Relaxed structures: Fm-3m KF(100) on R-3m AgScO2(01-12)

8 cells of KF(100) on 5 of AgScO2(01-12), with [011] along [20-2-1]; the film is strained by −3.2% and −4.1% in the plane and +1.5% along its normal. The learned potential PET-MAD placed the film on the substrate, for up to three pairs of terminations. DFT then relaxed up to 6 Å on each side of the interface, with the rest of the substrate held and the rest of the film rigid, and the same atoms of each slab alone.

The interface (35 Ag, 56 F, 56 K, 70 O and 35 Sc atoms), relaxed in r2SCAN+rVV10:
252
Lattice="3.1994 6.4604 0 -12.7975 6.4604 0 0 0 50.4" pbc="T T F"
O -6.4 3.623 7.389
O -3.201 3.623 7.389
O -0.001 3.623 7.389
O -9.599 10.083 7.389
O -6.4 10.083 7.389
Ag -3.2 1.649 7.969
Ag -0.001 1.649 7.969
Sc -7.997 4.682 7.979
Sc -4.798 4.682 7.979
Sc -1.598 4.682 7.979
Sc 1.601 4.682 7.979
Ag -9.599 8.11 7.969
Ag -6.4 8.11 7.969
Ag -3.2 8.11 7.969
Sc -7.997 11.142 7.979
O -9.598 6.079 8.415
O -6.399 6.079 8.415
O -3.199 6.079 8.415
O 0 6.079 8.415
O -9.598 12.54 8.415
O -7.998 4.469 9.993
O -4.799 4.469 9.993
O -1.599 4.469 9.993
O 1.6 4.469 9.993
O -7.998 10.929 9.993
Sc -9.598 5.757 10.499
Sc -6.399 5.757 10.499
Sc -3.2 5.757 10.499
Sc 0 5.757 10.499
Sc -9.598 12.217 10.499
Ag -4.798 2.486 10.575
Ag -1.599 2.486 10.575
Ag -11.197 8.946 10.575
Ag -7.998 8.946 10.575
Ag -4.798 8.946 10.575
O -11.197 6.96 11.11
O -7.997 6.96 11.11
O -4.798 6.96 11.11
O -1.599 6.96 11.11
O 1.601 6.96 11.11
O -9.598 5.272 12.569
O -6.399 5.272 12.569
O -3.199 5.272 12.569
O 0 5.272 12.569
O -9.598 11.732 12.569
Ag -6.399 3.292 13.16
Ag -3.199 3.292 13.16
Ag 0 3.292 13.16
Sc -11.198 6.522 13.16
Sc -7.999 6.522 13.16
Sc -4.799 6.522 13.16
Sc -1.6 6.522 13.16
Sc 1.6 6.522 13.16
Ag -9.598 9.752 13.16
Ag -6.399 9.752 13.16
O 0 1.311 13.751
O -9.598 7.772 13.751
O -6.399 7.772 13.751
O -3.199 7.772 13.751
O 0 7.772 13.751
O -11.198 6.064 15.224
O -7.999 6.064 15.224
O -4.799 6.064 15.224
O -1.6 6.064 15.224
O 1.6 6.064 15.224
Sc 0 0.854 15.815
Ag -7.999 4.084 15.815
Ag -4.799 4.084 15.815
Ag -1.6 4.084 15.815
Ag 1.6 4.084 15.815
Sc -9.598 7.314 15.815
Sc -6.399 7.314 15.815
Sc -3.199 7.314 15.815
Sc 0 7.314 15.815
Ag -7.999 10.544 15.815
O -1.6 2.103 16.406
O -11.198 8.564 16.406
O -7.999 8.564 16.406
O -4.799 8.564 16.406
O -1.6 8.564 16.406
O 0 0.396 17.879
O -9.598 6.856 17.879
O -6.399 6.856 17.879
O -3.199 6.856 17.879
O 0 6.856 17.879
Sc -1.6 1.646 18.47
Ag -9.598 4.876 18.47
Ag -6.399 4.876 18.47
Ag -3.199 4.876 18.47
Ag 0 4.876 18.47
Sc -11.198 8.106 18.47
Sc -7.999 8.106 18.47
Sc -4.799 8.106 18.47
Sc -1.6 8.106 18.47
Ag -9.598 11.336 18.47
O -3.199 2.896 19.061
O 0 2.896 19.061
O -9.598 9.356 19.061
O -6.399 9.356 19.061
O -3.199 9.356 19.061
O -1.596 1.182 20.528
O -7.994 7.64 20.518
O -4.794 7.625 20.533
O -11.203 7.678 20.512
O -1.61 7.662 20.531
Ag -7.975 5.64 21.047
Ag -11.199 5.692 20.965
Sc -3.217 2.401 21.144
Sc 0.008 2.424 21.127
Ag -4.811 5.623 21.114
Ag 1.596 5.64 21.079
Ag -1.604 5.681 21.06
Sc -6.371 8.838 21.134
Sc -9.61 8.904 21.084
Sc -3.211 8.899 21.175
O -7.978 10.184 21.504
O -1.599 3.704 21.634
O 1.593 3.663 21.711
O -4.817 10.138 21.702
O -4.795 3.64 21.752
O -9.486 8.571 23.112
O -3.128 2.018 23.219
O -0.027 2.02 23.218
O -3.292 8.452 23.233
O -6.469 8.578 23.26
Ag -9.588 6.555 23.394
Sc -8.015 10.045 23.481
Sc -1.565 3.462 23.624
Ag -3.258 6.397 23.616
Ag 0.116 6.437 23.583
Ag 3.173 6.449 23.59
Ag -6.421 6.526 23.614
Sc -4.81 3.243 23.849
Sc -11.154 9.699 23.819
Sc -4.83 9.908 23.815
O -6.454 11.121 24.136
O -6.358 4.548 24.197
O 0.059 4.49 24.296
O -9.616 10.978 24.279
O -3.17 4.443 24.36
F -10.699 8.718 25.654
F -1.906 8.768 25.729
F -5.121 9.742 25.985
K -1.352 5.847 26.438
K -9.337 5.907 26.488
K -4.484 7.465 26.642
K -7.784 9.3 26.67
K 0.149 1.109 26.826
K -6.117 4.509 26.822
K 1.801 4.589 26.782
K -2.951 2.882 26.963
F -7.024 6.917 26.984
F 0.896 6.917 27.042
F -0.542 3.516 27.114
F -8.447 11.672 27.184
F -3.725 5.25 27.277
F -9.324 6.042 29.522
K -6.921 6.833 29.548
F -4.542 7.726 29.473
F -7.766 9.242 29.45
F 0.268 1.196 29.6
K -0.578 3.639 29.618
F -6.199 4.365 29.55
F 1.868 4.379 29.597
K 1.045 6.825 29.595
K -10.16 8.444 29.636
K -2.141 8.433 29.647
K -5.4 10.087 29.613
F -2.996 2.8 29.657
K -3.759 5.251 29.711
F -1.368 6.069 29.672
K -8.549 11.693 29.658
K 0.242 1.188 32.288
K -2.957 2.804 32.288
F -0.557 3.611 32.288
K -6.156 4.419 32.288
K 1.842 4.419 32.288
F -3.757 5.226 32.288
K -9.356 6.034 32.288
K -1.357 6.034 32.288
F -6.956 6.841 32.288
F 1.042 6.841 32.288
K -4.557 7.649 32.288
F -10.156 8.456 32.288
F -2.157 8.456 32.288
K -7.756 9.264 32.288
F -5.356 10.072 32.288
F -8.556 11.687 32.288
F 0.242 1.188 34.965
F -2.957 2.804 34.965
K -0.557 3.611 34.965
F -6.156 4.419 34.965
F 1.842 4.419 34.965
K -3.757 5.226 34.965
F -9.356 6.034 34.965
F -1.357 6.034 34.965
K -6.956 6.841 34.965
K 1.042 6.841 34.965
F -4.557 7.649 34.965
K -10.156 8.456 34.965
K -2.157 8.456 34.965
F -7.756 9.264 34.965
K -5.356 10.072 34.965
K -8.556 11.687 34.965
K 0.242 1.188 37.641
K -2.957 2.804 37.641
F -0.557 3.611 37.641
K -6.156 4.419 37.641
K 1.842 4.419 37.641
F -3.757 5.226 37.641
K -9.356 6.034 37.641
K -1.357 6.034 37.641
F -6.956 6.841 37.641
F 1.042 6.841 37.641
K -4.557 7.649 37.641
F -10.156 8.456 37.641
F -2.157 8.456 37.641
K -7.756 9.264 37.641
F -5.356 10.072 37.641
F -8.556 11.687 37.641
F 0.25 1.196 40.327
F -2.95 2.811 40.327
K -0.549 3.618 40.322
F -6.149 4.426 40.327
F 1.849 4.426 40.327
K -3.749 5.233 40.322
F -9.348 6.041 40.327
F -1.35 6.041 40.327
K -6.948 6.848 40.322
K 1.05 6.848 40.322
F -4.549 7.656 40.327
K -10.147 8.463 40.322
K -2.149 8.463 40.322
F -7.749 9.271 40.327
K -5.348 10.079 40.322
K -8.548 11.694 40.322
K 0.242 1.188 43.005
K -2.958 2.803 43.005
F -0.559 3.61 42.981
K -6.157 4.418 43.005
K 1.841 4.418 43.005
F -3.758 5.225 42.981
K -9.357 6.033 43.005
K -1.358 6.033 43.005
F -6.958 6.84 42.981
F 1.041 6.84 42.981
K -4.557 7.648 43.005
F -10.157 8.456 42.981
F -2.159 8.456 42.981
K -7.757 9.263 43.005
F -5.358 10.071 42.981
F -8.557 11.686 42.981

The strained slab of Fm-3m KF(100) alone (56 F and 56 K atoms), relaxed in r2SCAN+rVV10:
112
Lattice="3.1994 6.4604 0 -12.7975 6.4604 0 0 0 30.24" pbc="T T F"
K 0.239 1.184 7.083
K -2.953 2.8 7.071
F -0.559 3.608 7.105
K -6.157 4.418 7.078
K 1.841 4.415 7.074
F -3.76 5.221 7.108
K -9.356 6.031 7.088
K -1.355 6.031 7.089
F -6.959 6.839 7.108
F 1.042 6.838 7.107
K -4.559 7.646 7.081
F -10.159 8.451 7.102
F -2.158 8.452 7.092
K -7.76 9.261 7.074
F -5.363 10.069 7.101
F -8.557 11.684 7.107
F 0.241 1.191 9.768
F -2.954 2.806 9.765
K -0.556 3.613 9.774
F -6.16 4.418 9.765
F 1.842 4.422 9.766
K -3.757 5.227 9.78
F -9.357 6.037 9.771
F -1.359 6.037 9.767
K -6.955 6.845 9.778
K 1.042 6.843 9.777
F -4.555 7.652 9.769
K -10.155 8.458 9.774
K -2.152 8.46 9.762
F -7.76 9.266 9.764
K -5.361 10.073 9.772
K -8.557 11.688 9.776
K 0.245 1.189 12.452
K -2.954 2.804 12.452
F -0.554 3.611 12.452
K -6.153 4.419 12.452
K 1.845 4.419 12.452
F -3.754 5.227 12.452
K -9.353 6.034 12.452
K -1.354 6.034 12.452
F -6.953 6.842 12.452
F 1.045 6.842 12.452
K -4.554 7.649 12.452
F -10.152 8.457 12.452
F -2.154 8.457 12.452
K -7.753 9.264 12.452
F -5.353 10.072 12.452
F -8.553 11.687 12.452
F 0.245 1.189 15.129
F -2.954 2.804 15.129
K -0.554 3.611 15.129
F -6.153 4.419 15.129
F 1.845 4.419 15.129
K -3.754 5.227 15.129
F -9.353 6.034 15.129
F -1.354 6.034 15.129
K -6.953 6.842 15.129
K 1.045 6.842 15.129
F -4.554 7.649 15.129
K -10.152 8.457 15.129
K -2.154 8.457 15.129
F -7.753 9.264 15.129
K -5.353 10.072 15.129
K -8.553 11.687 15.129
K 0.245 1.189 17.805
K -2.954 2.804 17.805
F -0.554 3.611 17.805
K -6.153 4.419 17.805
K 1.845 4.419 17.805
F -3.754 5.227 17.805
K -9.353 6.034 17.805
K -1.354 6.034 17.805
F -6.953 6.842 17.805
F 1.045 6.842 17.805
K -4.554 7.649 17.805
F -10.152 8.457 17.805
F -2.154 8.457 17.805
K -7.753 9.264 17.805
F -5.353 10.072 17.805
F -8.553 11.687 17.805
F 0.253 1.196 20.491
F -2.946 2.811 20.491
K -0.546 3.618 20.486
F -6.146 4.426 20.491
F 1.853 4.426 20.491
K -3.745 5.234 20.486
F -9.345 6.042 20.491
F -1.347 6.042 20.491
K -6.945 6.849 20.486
K 1.054 6.849 20.486
F -4.546 7.657 20.491
K -10.144 8.464 20.486
K -2.146 8.464 20.486
F -7.745 9.272 20.491
K -5.345 10.079 20.486
K -8.545 11.694 20.486
F -0.556 3.611 23.145
F -3.755 5.226 23.145
F -6.955 6.841 23.145
F 1.044 6.841 23.145
F -10.154 8.456 23.145
F -2.155 8.456 23.145
F -5.355 10.071 23.145
F -8.554 11.686 23.145
K 0.245 1.188 23.169
K -2.955 2.803 23.169
K -6.154 4.418 23.169
K 1.844 4.418 23.169
K -9.353 6.033 23.169
K -1.355 6.033 23.169
K -4.554 7.648 23.169
K -7.754 9.264 23.169
